Relaxed structures from a DFT study of B on Si's site in Si2N2O (Cmc21)

They can include metastable forms, forms that only their symmetry keeps from distorting, and reference structures, such as a clean host or a free molecule. Many lattices were held, and may come from another functional. Learned potentials proposed many of the starting structures, and made any amorphous part.

A supercell with the defect (1 B, 64 N, 32 O and 63 Si atoms, charge +1, net moment 2 μB), relaxed in HSE06:
160
Lattice="4.4423 8.2515 -9.7118 -4.4423 -8.2515 -9.7118 -13.327 -2.7505 0" pbc="T T T"
N -1.961 -0.654 -18.666
Si -11.761 -3.574 -16.995
Si -10.456 -0.827 -16.997
Si -7.308 -0.834 -16.997
Si -1.579 -0.811 -16.997
O -13.334 -3.888 -16.761
O -8.882 -1.142 -16.749
N -11.374 -2.072 -16.239
N -6.386 -2.077 -16.233
N -2.489 -2.066 -16.243
N -6.918 0.667 -16.233
N -1.95 0.698 -16.242
Si -10.464 -4.671 -14.567
Si -7.318 -4.669 -14.565
Si -11.755 -1.924 -14.568
Si -6.002 -1.93 -14.571
Si -2.856 -1.92 -14.571
Si -10.452 0.822 -14.568
Si -7.298 0.827 -14.57
Si -1.572 0.838 -14.57
O -8.889 -4.343 -14.334
O -4.435 -1.618 -14.313
O -8.872 1.119 -14.321
O 0.002 1.158 -14.329
N -10.827 -6.184 -13.817
N -11.391 -3.434 -13.812
N -6.401 -3.419 -13.785
N -2.479 -3.431 -13.819
N -10.817 -0.69 -13.808
N -6.911 -0.686 -13.787
N -1.949 -0.671 -13.815
N -6.386 2.073 -13.817
N -2.496 2.084 -13.822
Si -5.999 1.939 -12.156
Si -10.471 -6.328 -12.138
Si -7.327 -6.328 -12.139
Si -11.775 -3.585 -12.143
Si -5.991 -3.629 -12.14
Si -2.844 -3.57 -12.148
Si -10.467 -0.842 -12.134
Si -7.335 -0.803 -12.141
Si -1.591 -0.823 -12.138
Si -2.864 1.935 -12.149
Si -1.561 4.672 -12.133
Si 1.585 4.677 -12.137
O -8.895 -6.637 -11.893
O -13.347 -3.905 -11.896
O -4.43 -3.867 -11.897
O -8.874 -1.189 -11.861
O -4.438 1.613 -11.901
O 0.014 4.348 -11.895
N -15.274 -7.57 -11.387
N -11.39 -7.57 -11.383
N -10.846 -4.821 -11.387
N -6.95 -4.801 -11.377
N -11.402 -2.072 -11.386
N -2.532 -2.058 -11.389
N -10.806 0.679 -11.388
N -6.91 0.671 -11.391
N -1.967 0.683 -11.389
N -6.405 3.421 -11.381
N -2.49 3.435 -11.381
N 1.954 6.187 -11.382
N -6.427 -2.099 -11.25
Si -16.192 -10.176 -9.711
Si -14.917 -7.412 -9.71
Si -11.769 -7.423 -9.71
Si -6.013 -7.401 -9.709
Si -10.47 -4.677 -9.715
Si -7.317 -4.626 -9.699
B -5.999 -2.018 -9.675
Si -11.797 -1.942 -9.715
Si -3.002 -1.931 -9.731
Si -10.467 0.802 -9.711
Si -7.284 0.82 -9.734
Si -1.63 0.809 -9.71
Si -6.013 3.575 -9.716
Si -2.868 3.582 -9.711
Si -1.569 6.33 -9.71
Si 1.584 6.337 -9.711
O -4.619 -1.673 -9.59
O -13.342 -7.097 -9.462
O -4.437 -7.104 -9.475
O -8.896 -4.347 -9.481
O -8.857 0.986 -9.453
O -0.048 1.073 -9.46
O -4.447 3.89 -9.475
O 0.008 6.627 -9.459
N -15.276 -8.93 -8.956
N -11.379 -8.931 -8.956
N -10.841 -6.183 -8.958
N -6.907 -6.13 -8.953
N -11.385 -3.435 -8.959
N -2.543 -3.425 -8.97
N -6.432 -3.316 -8.991
N -6.811 -0.764 -8.981
N -10.897 -0.684 -8.961
N -2.094 -0.679 -8.952
N -6.383 2.039 -8.956
N -2.506 2.078 -8.95
N -6.939 4.809 -8.957
N -1.953 4.824 -8.952
N 2.001 4.833 -8.956
Si -10.459 -6.329 -7.289
Si -7.308 -6.304 -7.287
Si -11.777 -3.585 -7.294
Si -2.882 -3.582 -7.289
Si -6.023 -3.55 -7.316
Si -10.472 -0.842 -7.305
Si -1.62 -0.831 -7.3
Si -6.015 1.927 -7.271
Si -2.869 1.929 -7.278
Si -1.56 4.67 -7.287
Si 1.595 4.674 -7.288
O -8.869 -1.172 -7.186
Si -7.289 -0.856 -7.248
O -8.881 -6.628 -7.059
O -13.362 -3.883 -7.1
O -4.46 -3.902 -7.08
O 0.017 4.354 -7.064
O -4.446 1.615 -7.034
N -15.281 -7.571 -6.528
N -10.862 -4.829 -6.529
N -6.946 -4.787 -6.546
N -11.369 -2.084 -6.527
N -6.369 -2.066 -6.505
N -2.51 -2.079 -6.522
N -10.813 0.669 -6.537
N -6.934 0.665 -6.541
N -1.965 0.677 -6.525
N -6.405 3.426 -6.528
N -2.48 3.433 -6.518
Si -10.463 -4.666 -4.866
Si -7.312 -4.658 -4.866
Si -11.754 -1.923 -4.857
Si -10.449 0.82 -4.862
Si -7.303 0.822 -4.853
Si -1.574 0.831 -4.858
Si -5.995 -1.926 -4.83
Si -2.857 -1.925 -4.847
O -8.889 -4.344 -4.631
O -4.428 -1.606 -4.589
O -8.875 1.137 -4.63
O 0 1.158 -4.627
N -11.387 -3.432 -4.099
N -6.385 -3.431 -4.092
N -2.475 -3.432 -4.094
N -10.827 -0.683 -4.102
N -6.929 -0.682 -4.098
N -1.942 -0.674 -4.096
N -2.492 2.081 -4.092
Si -11.758 -3.573 -2.427
Si -10.452 -0.829 -2.428
Si -7.309 -0.83 -2.423
Si -1.574 -0.815 -2.423
O -13.329 -3.886 -2.174
O -8.881 -1.153 -2.19
N -11.371 -2.072 -1.67
N -6.378 -2.068 -1.671
N -1.952 0.698 -1.668
